Relaxed crystal structures

NaSn4(PO4)3 (R3c), relaxed in r2SCAN:
{"group": "R3c", "cell": {"a": 9.651, "c": 24.317}, "sites": [["Na", "6a", 0, 0, 0], ["Sn", "6a", 0, 0, 0.1462], ["Sn", "18b", 0.1383, 0.4059, 0.4451], ["P", "18b", 0.005, 0.4555, 0.2393], ["O", "18b", 0.023, 0.4822, 0.6837], ["O", "18b", 0.0453, 0.4369, 0.5634], ["O", "18b", 0.1492, 0.4021, 0.1155], ["O", "18b", 0.1717, 0.4902, 0.2586]]}

Ba3P4O13 (P1), relaxed in r2SCAN:
{"group": "P1", "cell": {"a": 5.47, "b": 7.496, "c": 8.216, "alpha": 92.51, "beta": 104.25, "gamma": 75.89}, "sites": [["Ba", "1a", 0, 0.5, 0], ["Ba", "1a", 0.717, 0.7667, 0.4415], ["Ba", "1a", 0.317, 0.2531, 0.5487], ["P", "1a", 1.0282, 0.9724, 0.1657], ["P", "1a", 0.0177, 0.016, 0.8044], ["P", "1a", 0.7114, 0.2828, 0.2861], ["P", "1a", 0.3315, 0.6522, 0.745], ["O", "1a", 0.8078, 0.1603, 0.1277], ["O", "1a", 0.2251, 0.8789, 0.7207], ["O", "1a", 0.2551, 0.9955, 0.3032], ["O", "1a", 0.7519, -0.0144, 0.7348], ["O", "1a", 0.9171, 0.813, 0.1846], ["O", "1a", 0.0611, 0.204, 0.7952], ["O", "1a", 0.8745, 0.4253, 0.3135], ["O", "1a", 0.4754, 0.6067, 0.925], ["O", "1a", 0.7849, 0.1459, 0.4308], ["O", "1a", 0.0853, 0.5797, 0.6983], ["O", "1a", 0.4239, 0.3633, 0.2304], ["O", "1a", 0.4895, 0.5951, 0.616], ["O", "1a", 0.1232, 0.9442, -0.0041]]}

Sr3P4O13 (P1), relaxed in r2SCAN:
{"group": "P1", "cell": {"a": 5.257, "b": 7.255, "c": 7.899, "alpha": 92.74, "beta": 103.42, "gamma": 75.18}, "sites": [["Sr", "1a", 0, 0.5, 0], ["Sr", "1a", 0.7221, 0.7659, 0.4472], ["Sr", "1a", 0.2979, 0.2532, 0.5365], ["P", "1a", 0.0357, 0.962, 0.1679], ["P", "1a", 0.0108, 0.0181, 0.7975], ["P", "1a", 0.6975, 0.2883, 0.2827], ["P", "1a", 0.3307, 0.6451, 0.7249], ["O", "1a", 0.8125, 0.1591, 0.1235], ["O", "1a", 0.2169, 0.8789, 0.6979], ["O", "1a", 0.2715, 0.9856, 0.3083], ["O", "1a", 0.7307, 0.995, 0.7291], ["O", "1a", 0.9159, 0.8017, 0.1924], ["O", "1a", 0.066, 0.21, 0.7991], ["O", "1a", 0.8611, 0.4375, 0.3115], ["O", "1a", 0.5069, 0.598, 0.9038], ["O", "1a", 0.7725, 0.1492, 0.4339], ["O", "1a", 0.0735, 0.5752, 0.6997], ["O", "1a", 0.3987, 0.3643, 0.2201], ["O", "1a", 0.4638, 0.5826, 0.5743], ["O", "1a", 0.13, 0.9242, 0.9893]]}

Be3P4O13 (P1), relaxed in r2SCAN:
{"group": "P1", "cell": {"a": 4.99, "b": 4.707, "c": 10.499, "alpha": 81.02, "beta": 98.11, "gamma": 90.64}, "sites": [["Be", "1a", 0, 0, 0], ["Be", "1a", 0.5767, 0.8704, 0.473], ["Be", "1a", 0.2424, 0.3648, 0.4827], ["P", "1a", 0.5127, 0.2043, 0.0867], ["P", "1a", 0.1524, 0.5125, 0.8855], ["P", "1a", 0.1275, 0.838, 0.6134], ["P", "1a", 0.693, 0.4332, 0.3416], ["O", "1a", 0.2563, 0.0511, 0.1082], ["O", "1a", 0.7425, 1.0267, 0.0693], ["O", "1a", 1.0164, 0.2346, 0.8679], ["O", "1a", 0.0025, 0.6973, 0.954], ["O", "1a", 0.451, 0.4496, 0.9623], ["O", "1a", 0.596, 0.3944, 0.1963], ["O", "1a", 0.2353, 0.6755, 0.7546], ["O", "1a", 0.5187, 0.2304, 0.4302], ["O", "1a", 0.2953, 0.6997, 0.5224], ["O", "1a", 0.8291, 0.7874, 0.5854], ["O", "1a", -0.0121, 0.3542, 0.3731], ["O", "1a", 0.2124, 0.146, 0.6106], ["O", "1a", 0.6214, 0.7399, 0.3477]]}

Be3P4O13 (P1), relaxed in r2SCAN:
{"group": "P1", "cell": {"a": 4.981, "b": 4.995, "c": 11.536, "alpha": 75.75, "beta": 76.67, "gamma": 62.53}, "sites": [["Be", "1a", 0, 0, 0], ["Be", "1a", 0.4055, 0.4267, 0.4097], ["Be", "1a", 0.2087, 0.1311, 0.5742], ["P", "1a", 0.0707, 0.4204, 0.0934], ["P", "1a", 0.4955, 0.1397, 0.8985], ["P", "1a", 0.5241, 0.4501, 0.643], ["P", "1a", 0.0899, 0.1072, 0.3411], ["O", "1a", 0.8729, 0.3052, 0.0617], ["O", "1a", 0.352, 0.9224, 0.9378], ["O", "1a", 0.9435, 0.7459, 0.1092], ["O", "1a", 0.8324, 0.0227, 0.89], ["O", "1a", 0.3527, 0.3745, -0.0094], ["O", "1a", 0.2315, 0.2048, 0.2076], ["O", "1a", 0.383, 0.3452, 0.7754], ["O", "1a", 0.3772, 0.3638, 0.5621], ["O", "1a", 0.2399, 0.1917, 0.4214], ["O", "1a", 0.4155, 0.7894, 0.626], ["O", "1a", 0.863, 0.2697, 0.6303], ["O", "1a", 0.1919, 0.7686, 0.3612], ["O", "1a", 0.7509, 0.296, 0.351]]}

BeB3P3O13 (P1), relaxed in r2SCAN:
{"group": "P1", "cell": {"a": 4.764, "b": 4.487, "c": 10.319, "alpha": 81.26, "beta": 96.94, "gamma": 89.25}, "sites": [["P", "1a", 0, 0, 0], ["B", "1a", 0.5661, 0.8592, 0.4719], ["Be", "1a", 0.2271, 0.3664, 0.4793], ["B", "1a", 0.4989, 0.2257, 0.0696], ["B", "1a", 0.1708, 0.5084, 0.8922], ["P", "1a", 0.1066, 0.8418, 0.6231], ["P", "1a", 0.6805, 0.4192, 0.3275], ["O", "1a", 0.2625, 0.0302, 0.0989], ["O", "1a", 0.7464, 0.0292, 0.074], ["O", "1a", 0.0059, 0.2363, 0.8755], ["O", "1a", -0.0112, 0.6901, 0.958], ["O", "1a", 0.442, 0.4409, 0.9579], ["O", "1a", 0.554, 0.3882, 0.1928], ["O", "1a", 0.2021, 0.6735, 0.7563], ["O", "1a", 0.5238, 0.2004, 0.438], ["O", "1a", 0.2957, 0.7192, 0.5188], ["O", "1a", 0.7971, 0.7722, 0.5765], ["O", "1a", 0.9935, 0.3598, 0.359], ["O", "1a", 0.1594, 0.1728, 0.6089], ["O", "1a", 0.596, 0.7377, 0.354]]}

Be3P4O13 (P1), relaxed in r2SCAN:
{"group": "P1", "cell": {"a": 4.975, "b": 4.776, "c": 10.681, "alpha": 81.17, "beta": 98.66, "gamma": 90.78}, "sites": [["Be", "1a", 0, 0, 0], ["Be", "1a", 0.6074, 0.6562, 0.4832], ["Be", "1a", 0.2755, 0.1549, 0.4968], ["P", "1a", 0.5144, 0.1897, 0.0922], ["P", "1a", 0.165, 0.5142, 0.8945], ["P", "1a", 0.1637, 0.5914, 0.623], ["P", "1a", 0.72, 0.1829, 0.3567], ["O", "1a", 0.2532, 0.0438, 0.111], ["O", "1a", 0.7307, 0.0162, 0.0603], ["O", "1a", 0.0301, 0.2395, 0.8762], ["O", "1a", 0.0033, 0.7092, 0.9489], ["O", "1a", 0.4538, 0.4598, 0.9835], ["O", "1a", 0.6252, 0.3369, 0.2137], ["O", "1a", 0.2581, 0.6604, 0.7645], ["O", "1a", 0.5489, 0.3261, 0.4418], ["O", "1a", 0.3343, 0.7969, 0.5375], ["O", "1a", 0.8648, 0.6557, 0.5911], ["O", "1a", 1.0176, 0.2369, 0.3893], ["O", "1a", 0.2496, 0.2917, 0.6205], ["O", "1a", 0.6404, 0.8768, 0.3605]]}

Be3P4O13 (P41212), relaxed in r2SCAN:
{"group": "P4_12_12", "cell": {"a": 4.872, "c": 41.747}, "sites": [["Be", "4a", 0.9506, 0.9506, 0], ["Be", "8b", 0.4168, 0.7401, 0.1231], ["P", "8b", 0.431, 0.1591, 0.0249], ["P", "8b", 0.5719, 0.2191, 0.0916], ["O", "4a", 0.406, 0.406, 0], ["O", "8b", 0.1573, 0.0276, 0.0295], ["O", "8b", 0.6528, 0.9733, 0.0144], ["O", "8b", 0.5164, 0.3258, 0.0561], ["O", "8b", 0.3768, 0.3937, 0.1134], ["O", "8b", 0.8664, 0.2792, 0.0989], ["O", "8b", 0.4897, 0.921, 0.0927]]}
